Relaxed structures from a DFT study of these cases, among others:
- the reaction HF(g) → HF(surface, split or whole) on initially bare α-MoO3(010), after adsorbing 0.8 HF per nm²
- the reaction HF(g) → HF(surface, split or whole) on initially bare α-MoO3(010), after adsorbing 1.5 HF per nm²
- the removal of one surface atom as H2O(g) on initially bare α-MoO3(010), after adsorbing 1.5 HF per nm²
- the reaction HF(g) → HF(surface, split or whole) on initially bare α-MoO3(010), after adsorbing 3.1 HF per nm²
- the removal of one surface atom as H2O(g) on initially bare α-MoO3(010), after adsorbing 3.1 HF per nm²
- the reaction HF(g) → HF(surface, split or whole) on initially bare α-MoO3(010), after adsorbing 5.4 HF per nm²
- the removal of one surface atom as H2O(g) on initially bare α-MoO3(010), after adsorbing 5.4 HF per nm²
- the reaction HF(g) → HF(surface, split or whole) on initially bare α-MoO3(010), after adsorbing 7.0 HF per nm²

They can include metastable forms and reference structures, such as a clean host or a free molecule. Learned potentials proposed many of the starting structures, and made any amorphous part.

The starting surface (18 Mo and 54 O atoms), relaxed in r2SCAN+rVV10 with the first 27 atoms held:
72
Lattice="11.0355 0 0 0 11.7096 0 0 0 26" pbc="T T F"
O 2.753 3.767 2
O 6.432 3.767 2
O 10.111 3.767 2
O 2.753 7.671 2
O 6.432 7.671 2
O 10.111 7.671 2
O 2.753 11.574 2
O 6.432 11.574 2
O 10.111 11.574 2
Mo 2.754 3.602 3.657
Mo 6.432 3.602 3.657
Mo 10.111 3.602 3.657
Mo 2.754 7.505 3.657
Mo 6.432 7.505 3.657
Mo 10.111 7.505 3.657
Mo 2.754 11.409 3.657
Mo 6.432 11.409 3.657
Mo 10.111 11.409 3.657
O 2.754 1.868 3.876
O 6.432 1.868 3.876
O 10.111 1.868 3.876
O 2.754 5.771 3.876
O 6.432 5.771 3.876
O 10.111 5.771 3.876
O 2.754 9.674 3.876
O 6.432 9.674 3.876
O 10.111 9.674 3.876
O 0.914 3.9 4.194
O 4.593 3.9 4.194
O 8.271 3.9 4.194
O 0.914 7.803 4.194
O 4.593 7.803 4.194
O 8.271 7.803 4.194
O 0.915 11.706 4.194
O 4.593 11.706 4.194
O 8.271 11.706 4.194
O 2.754 3.897 6.031
O 6.432 3.897 6.031
O 10.111 3.897 6.031
O 2.754 7.8 6.031
O 6.432 7.8 6.03
O 10.111 7.8 6.031
O 2.754 11.703 6.031
O 6.432 11.704 6.031
O 10.111 11.704 6.031
O 0.914 2.026 6.342
O 4.593 2.026 6.342
O 8.271 2.026 6.342
O 0.914 5.929 6.342
O 4.593 5.929 6.342
O 8.271 5.929 6.342
O 0.914 9.832 6.342
O 4.593 9.832 6.342
O 8.271 9.832 6.342
Mo 0.914 0.291 6.566
Mo 4.593 0.291 6.567
Mo 8.272 0.291 6.566
Mo 0.914 4.194 6.567
Mo 4.593 4.194 6.567
Mo 8.271 4.194 6.567
Mo 0.915 8.097 6.566
Mo 4.594 8.097 6.567
Mo 8.272 8.097 6.566
O 0.915 0.128 8.224
O 4.593 0.128 8.224
O 8.272 0.128 8.224
O 0.914 4.032 8.224
O 4.593 4.032 8.224
O 8.271 4.032 8.224
O 0.915 7.935 8.224
O 4.594 7.935 8.224
O 8.272 7.935 8.224

A coverage's candidates (1 F, 1 H, 18 Mo and 54 O atoms), relaxed in r2SCAN+rVV10 with the first 27 atoms held:
74
Lattice="11.0355 0 0 0 11.7096 0 0 0 26" pbc="T T F"
O 2.753 3.767 2
O 6.432 3.767 2
O 10.111 3.767 2
O 2.753 7.671 2
O 6.432 7.671 2
O 10.111 7.671 2
O 2.753 11.574 2
O 6.432 11.574 2
O 10.111 11.574 2
Mo 2.754 3.602 3.657
Mo 6.432 3.602 3.657
Mo 10.111 3.602 3.657
Mo 2.754 7.505 3.657
Mo 6.432 7.505 3.657
Mo 10.111 7.505 3.657
Mo 2.754 11.409 3.657
Mo 6.432 11.409 3.657
Mo 10.111 11.409 3.657
O 2.754 1.868 3.876
O 6.432 1.868 3.876
O 10.111 1.868 3.876
O 2.754 5.771 3.876
O 6.432 5.771 3.876
O 10.111 5.771 3.876
O 2.754 9.674 3.876
O 6.432 9.674 3.876
O 10.111 9.674 3.876
O 0.911 3.9 4.192
O 4.595 3.895 4.188
O 8.27 3.901 4.211
O 0.914 7.802 4.192
O 4.593 7.805 4.191
O 8.272 7.801 4.195
O 0.916 11.708 4.185
O 4.596 11.708 4.198
O 8.269 11.708 4.196
O 2.749 3.902 6.027
O 6.434 3.893 6.044
O 10.105 3.901 6.031
O 2.753 7.796 6.028
O 6.436 7.798 6.024
O 10.11 7.799 6.028
O 2.751 11.706 6.015
O 10.119 11.701 6.004
O 6.433 0 6.063
O 0.912 2.031 6.337
O 0.91 5.928 6.342
O 4.599 5.926 6.304
O 0.916 9.831 6.336
O 4.593 9.828 6.341
O 8.272 9.835 6.328
O 4.58 2.036 6.371
O 8.288 2.024 6.355
O 8.274 5.922 6.352
Mo 0.917 0.294 6.555
Mo 4.59 0.298 6.579
Mo 8.284 0.288 6.571
Mo 0.912 4.194 6.567
Mo 4.583 4.197 6.576
Mo 8.267 4.19 6.556
Mo 0.915 8.098 6.564
Mo 4.594 8.094 6.559
Mo 8.272 8.104 6.559
O 0.91 0.126 8.212
O 4.52 0.098 8.227
O 8.378 0.093 8.22
O 0.91 4.032 8.225
O 8.253 4.013 8.229
O 4.541 4.102 8.235
O 0.915 7.937 8.222
O 4.596 7.918 8.216
O 8.27 7.941 8.217
F 6.451 2.065 8.784
H 7.123 2.691 8.942

A coverage's candidates (2 F, 2 H, 18 Mo and 54 O atoms), relaxed in r2SCAN+rVV10 with the first 27 atoms held:
76
Lattice="11.0355 0 0 0 11.7096 0 0 0 26" pbc="T T F"
O 2.753 3.767 2
O 6.432 3.767 2
O 10.111 3.767 2
O 2.753 7.671 2
O 6.432 7.671 2
O 10.111 7.671 2
O 2.753 11.574 2
O 6.432 11.574 2
O 10.111 11.574 2
Mo 2.754 3.602 3.657
Mo 6.432 3.602 3.657
Mo 10.111 3.602 3.657
Mo 2.754 7.505 3.657
Mo 6.432 7.505 3.657
Mo 10.111 7.505 3.657
Mo 2.754 11.409 3.657
Mo 6.432 11.409 3.657
Mo 10.111 11.409 3.657
O 2.754 1.868 3.876
O 6.432 1.868 3.876
O 10.111 1.868 3.876
O 2.754 5.771 3.876
O 6.432 5.771 3.876
O 10.111 5.771 3.876
O 2.754 9.674 3.876
O 6.432 9.674 3.876
O 10.111 9.674 3.876
O 0.914 3.9 4.189
O 4.593 3.899 4.192
O 8.271 3.901 4.194
O 0.91 7.806 4.199
O 4.594 7.805 4.181
O 8.276 7.805 4.199
O 0.909 11.7 4.194
O 4.594 11.707 4.188
O 8.274 11.706 4.213
O 2.758 0.001 6.027
O 6.432 0.002 6.008
O 2.755 3.89 6.028
O 6.434 3.896 6.024
O 10.107 3.894 6.018
O 2.763 7.799 5.997
O 6.428 7.797 6.004
O 10.111 7.813 6.075
O 10.101 11.694 6.079
O 0.903 2.017 6.308
O 4.597 2.027 6.34
O 8.276 2.015 6.312
O 0.914 5.92 6.327
O 4.592 5.927 6.334
O 8.273 5.934 6.343
O 4.597 9.838 6.332
O 0.945 9.839 6.381
O 8.236 9.84 6.361
Mo 4.595 8.101 6.549
Mo 0.921 0.289 6.59
Mo 4.592 0.291 6.561
Mo 8.262 0.292 6.557
Mo 0.913 4.189 6.555
Mo 4.593 4.194 6.563
Mo 8.272 4.201 6.551
Mo 0.93 8.099 6.578
Mo 8.263 8.105 6.578
O 4.613 0.125 8.219
O 0.992 0.207 8.249
O 8.161 0.179 8.236
O 0.907 4.02 8.213
O 4.596 4.034 8.221
O 8.274 4.011 8.208
O 1.053 7.869 8.218
O 4.591 7.932 8.207
O 8.155 7.907 8.227
F 10.184 9.798 8.536
H 9.7 9.92 9.339
H 8.29 11.147 9.779
F 8.636 10.526 10.398

A coverage's candidates (4 F, 4 H, 18 Mo and 54 O atoms), relaxed in r2SCAN+rVV10 with the first 27 atoms held:
80
Lattice="11.0355 0 0 0 11.7096 0 0 0 26" pbc="T T F"
O 2.753 3.767 2
O 6.432 3.767 2
O 10.111 3.767 2
O 2.753 7.671 2
O 6.432 7.671 2
O 10.111 7.671 2
O 2.753 11.574 2
O 6.432 11.574 2
O 10.111 11.574 2
Mo 2.754 3.602 3.657
Mo 6.432 3.602 3.657
Mo 10.111 3.602 3.657
Mo 2.754 7.505 3.657
Mo 6.432 7.505 3.657
Mo 10.111 7.505 3.657
Mo 2.754 11.409 3.657
Mo 6.432 11.409 3.657
Mo 10.111 11.409 3.657
O 2.754 1.868 3.876
O 6.432 1.868 3.876
O 10.111 1.868 3.876
O 2.754 5.771 3.876
O 6.432 5.771 3.876
O 10.111 5.771 3.876
O 2.754 9.674 3.876
O 6.432 9.674 3.876
O 10.111 9.674 3.876
O 4.593 -0.001 4.188
O 0.912 3.901 4.191
O 4.593 3.898 4.192
O 8.271 3.907 4.211
O 0.91 7.801 4.198
O 4.595 7.802 4.182
O 8.275 7.801 4.209
O 0.911 11.706 4.19
O 8.274 11.702 4.189
O 2.76 0.007 6.015
O 6.427 0.004 6.017
O 2.751 3.898 6.04
O 6.436 3.892 6.018
O 10.101 3.893 6.022
O 2.762 7.79 5.999
O 6.432 7.792 6.001
O 10.109 7.811 6.067
O 10.109 11.693 6.076
O 0.903 2.026 6.314
O 4.595 2.037 6.343
O 8.278 2.024 6.285
O 4.598 5.92 6.328
O 8.273 5.901 6.348
O 0.955 9.842 6.34
O 4.594 9.834 6.334
O 0.905 5.92 6.352
O 8.226 9.848 6.374
Mo 8.267 4.174 6.531
Mo 4.596 8.099 6.547
Mo 0.92 0.293 6.582
Mo 4.593 0.297 6.559
Mo 8.265 0.296 6.584
Mo 0.91 4.187 6.568
Mo 4.589 4.189 6.567
Mo 0.93 8.111 6.571
Mo 8.265 8.115 6.57
O 4.592 0.127 8.216
O 1.007 0.192 8.238
O 8.182 0.231 8.242
O 0.891 4.009 8.225
O 4.611 4.042 8.226
O 8.256 3.971 8.213
O 1.055 7.921 8.219
O 4.598 7.923 8.203
O 8.16 7.871 8.214
F 10.1 9.856 8.428
H 10.157 9.441 9.287
H 8.478 4.292 9.755
F 10.45 6.249 9.875
H 9.805 5.636 10.239
H 10.341 7.697 10.342
F 8.757 4.628 10.604
F 10.25 8.621 10.573

A coverage's candidates (7 F, 7 H, 18 Mo and 54 O atoms), relaxed in r2SCAN+rVV10 with the first 27 atoms held:
86
Lattice="11.0355 0 0 0 11.7096 0 0 0 26" pbc="T T F"
O 2.753 3.767 2
O 6.432 3.767 2
O 10.111 3.767 2
O 2.753 7.671 2
O 6.432 7.671 2
O 10.111 7.671 2
O 2.753 11.574 2
O 6.432 11.574 2
O 10.111 11.574 2
Mo 2.754 3.602 3.657
Mo 6.432 3.602 3.657
Mo 10.111 3.602 3.657
Mo 2.754 7.505 3.657
Mo 6.432 7.505 3.657
Mo 10.111 7.505 3.657
Mo 2.754 11.409 3.657
Mo 6.432 11.409 3.657
Mo 10.111 11.409 3.657
O 2.754 1.868 3.876
O 6.432 1.868 3.876
O 10.111 1.868 3.876
O 2.754 5.771 3.876
O 6.432 5.771 3.876
O 10.111 5.771 3.876
O 2.754 9.674 3.876
O 6.432 9.674 3.876
O 10.111 9.674 3.876
O 8.248 7.758 4.045
O 8.258 11.679 4.062
O 0.935 0.009 4.2
O 0.916 3.893 4.207
O 4.595 3.896 4.211
O 8.27 3.889 4.213
O 0.943 7.803 4.181
O 4.582 7.826 4.316
O 4.586 11.705 4.254
O 2.738 0.017 5.939
O 2.753 7.717 5.968
O 10.17 7.783 5.98
O 10.156 11.656 5.997
O 6.382 0 6.116
O 2.774 3.888 6.059
O 6.446 3.907 6.079
O 10.081 3.943 6.08
O 6.338 7.78 6.105
O 8.249 2.037 6.322
O 0.866 2.064 6.348
H 7.479 6.563 6.335
O 0.982 9.773 6.316
O 4.574 2.056 6.37
O 0.911 5.861 6.353
O 4.592 5.9 6.388
O 8.215 5.907 6.376
H 9.579 7.128 6.408
Mo 4.648 8.058 6.415
O 4.542 9.772 6.402
Mo 0.789 0.291 6.477
Mo 4.502 0.317 6.506
Mo 0.961 8.057 6.526
Mo 0.96 4.128 6.612
Mo 8.299 4.068 6.597
Mo 4.604 4.165 6.612
Mo 7.817 0.627 7.315
F 7.974 10.383 7.648
O 0.957 0.018 8.152
O 4.36 0.046 8.171
F 4.32 7.791 8.217
O 1.003 7.864 8.212
O 8.305 3.947 8.257
O 0.967 4.011 8.275
O 4.598 4.014 8.273
F 8.473 7.827 8.256
F 9.326 0.67 8.405
O 6.797 1.266 8.457
F 10.022 9.673 9.177
F 6.439 8.966 9.293
H 1.306 10.639 9.299
H 1.323 9.055 9.39
Mo 8.288 9.153 9.544
H 4.312 10.732 9.611
O 1.603 9.872 9.872
H 4.555 9.258 9.983
H 2.688 9.892 10.008
O 4.016 10.026 10.22
F 7.923 10.807 10.27
O 8.508 8.257 10.917

A coverage's candidates (9 F, 9 H, 18 Mo and 54 O atoms), relaxed in r2SCAN+rVV10 with the first 27 atoms held:
90
Lattice="11.0355 0 0 0 11.7096 0 0 0 26" pbc="T T F"
O 2.753 3.767 2
O 6.432 3.767 2
O 10.111 3.767 2
O 2.753 7.671 2
O 6.432 7.671 2
O 10.111 7.671 2
O 2.753 11.574 2
O 6.432 11.574 2
O 10.111 11.574 2
Mo 2.754 3.602 3.657
Mo 6.432 3.602 3.657
Mo 10.111 3.602 3.657
Mo 2.754 7.505 3.657
Mo 6.432 7.505 3.657
Mo 10.111 7.505 3.657
Mo 2.754 11.409 3.657
Mo 6.432 11.409 3.657
Mo 10.111 11.409 3.657
O 2.754 1.868 3.876
O 6.432 1.868 3.876
O 10.111 1.868 3.876
O 2.754 5.771 3.876
O 6.432 5.771 3.876
O 10.111 5.771 3.876
O 2.754 9.674 3.876
O 6.432 9.674 3.876
O 10.111 9.674 3.876
O 8.256 7.767 4.019
O 8.274 11.672 4.067
O 0.916 3.88 4.205
O 4.591 3.894 4.206
O 8.266 3.902 4.219
O 0.943 7.825 4.194
O 4.583 11.7 4.223
O 0.933 0.029 4.271
O 4.57 7.834 4.296
O 2.737 0.008 5.923
O 10.189 7.861 5.929
O 2.736 3.891 6.005
O 10.128 3.875 6.006
O 2.74 7.758 5.971
O 6.327 7.85 6.036
O 10.221 11.663 5.985
O 6.41 3.904 6.065
O 6.378 0.002 6.168
O 8.274 1.994 6.261
O 0.906 5.924 6.29
O 4.566 5.909 6.345
Mo 0.84 0.252 6.413
O 0.912 1.977 6.433
O 4.544 2.043 6.352
O 8.322 5.915 6.37
Mo 4.675 8.084 6.428
O 1.015 9.836 6.407
O 4.519 9.802 6.427
Mo 4.526 0.308 6.549
Mo 0.901 4.209 6.528
Mo 8.271 4.236 6.538
H 9.479 7.496 6.492
Mo 0.971 8.097 6.523
Mo 4.575 4.182 6.563
Mo 7.842 0.701 7.327
F 8.231 10.491 7.556
O 4.313 0.108 8.207
O 4.495 4.013 8.233
O 8.347 3.998 8.215
O 0.91 4.064 8.202
F 4.41 7.742 8.207
O 0.911 7.809 8.188
F 1.048 11.706 8.225
F 8.778 7.903 8.291
F 9.435 0.87 8.395
O 6.825 1.377 8.459
F 6.596 9.052 9.011
H 3.184 2.827 9.328
F 10.116 9.807 9.347
H 3.201 1.281 9.377
H 10.703 1.371 9.541
H 0.343 6.986 9.488
Mo 8.364 9.244 9.525
O 2.665 2.057 9.591
H 9.262 4.029 9.78
H 1.133 1.991 9.887
O 0.166 1.914 10.181
F 10.961 6.521 10.202
F 7.934 10.928 10.161
H 10.696 2.886 10.284
H 10.445 4.837 10.368
O 9.961 3.996 10.46
O 8.407 8.384 10.936

A coverage's candidates (14 F, 14 H, 18 Mo and 54 O atoms), relaxed in r2SCAN+rVV10 with the first 27 atoms held:
100
Lattice="11.0355 0 0 0 11.7096 0 0 0 26" pbc="T T F"
O 2.753 3.767 2
O 6.432 3.767 2
O 10.111 3.767 2
O 2.753 7.671 2
O 6.432 7.671 2
O 10.111 7.671 2
O 2.753 11.574 2
O 6.432 11.574 2
O 10.111 11.574 2
Mo 2.754 3.602 3.657
Mo 6.432 3.602 3.657
Mo 10.111 3.602 3.657
Mo 2.754 7.505 3.657
Mo 6.432 7.505 3.657
Mo 10.111 7.505 3.657
Mo 2.754 11.409 3.657
Mo 6.432 11.409 3.657
Mo 10.111 11.409 3.657
O 2.754 1.868 3.876
O 6.432 1.868 3.876
O 10.111 1.868 3.876
O 2.754 5.771 3.876
O 6.432 5.771 3.876
O 10.111 5.771 3.876
O 2.754 9.674 3.876
O 6.432 9.674 3.876
O 10.111 9.674 3.876
O 0.931 11.664 4.044
O 8.232 11.681 4.042
O 0.928 3.87 4.08
O 8.256 3.904 4.215
O 4.588 7.787 4.246
O 8.27 7.765 4.199
O 4.597 0.039 4.311
O 4.595 3.894 4.258
O 0.919 7.782 4.267
O 6.488 3.853 5.928
O 2.79 0.01 6.001
O 10.004 3.95 5.96
O 9.895 0.011 6.084
H 9.283 0.782 6.135
O 2.756 7.674 6.089
O 6.439 7.836 6.07
O 10.1 7.777 6.067
O 6.354 11.566 6.07
H 7.44 10.194 6.245
O 2.883 3.924 6.318
O 4.724 5.924 6.345
O 8.177 5.869 6.321
H 9.32 10.931 6.271
H 2.234 10.974 6.314
Mo 4.691 0.26 6.411
O 4.673 1.986 6.433
F 8.249 2.107 6.404
O 0.885 5.668 6.412
O 4.512 9.741 6.368
Mo 8.374 4.038 6.49
O 8.239 9.673 6.471
Mo 4.767 4.191 6.59
Mo 8.292 7.77 6.631
Mo 4.588 8.021 6.57
Mo 0.931 8.088 6.587
O 1.01 9.79 6.557
F 0.787 2.757 7.168
H 10.661 0.082 7.46
Mo 1.46 4.463 7.466
O 4.99 4.032 8.244
O 0.844 7.736 8.221
O 4.529 11.603 8.238
O 8.348 3.998 8.272
O 8.33 7.649 8.29
O 4.644 7.845 8.261
F 2.61 5.618 8.373
O 10.849 0.123 8.456
H 0.766 0.308 8.635
F 0.139 4.714 8.734
H 10.264 0.893 8.86
F 6.885 1.976 9.09
O 2.388 3.279 9.068
F 2.229 0.656 9.176
H 2.377 2.309 9.165
F 9.489 1.889 9.325
O 2.778 9.795 9.284
H 4.65 7.172 9.631
H 2.977 3.689 9.724
H 5.39 1.631 9.845
Mo 3.639 11.117 9.814
Mo 8.044 3.152 10.059
O 4.605 1.359 10.358
O 6.849 4.228 10.501
F 4.691 6.788 10.519
F 5.103 10.291 10.538
H 4.165 5.481 10.75
F 9.474 4.045 10.769
F 3.785 4.613 10.999
H 4.682 1.75 11.255
F 7.91 1.975 11.458
F 2.89 11.445 11.464
H 4.524 3.647 12.047
F 4.847 2.873 12.487
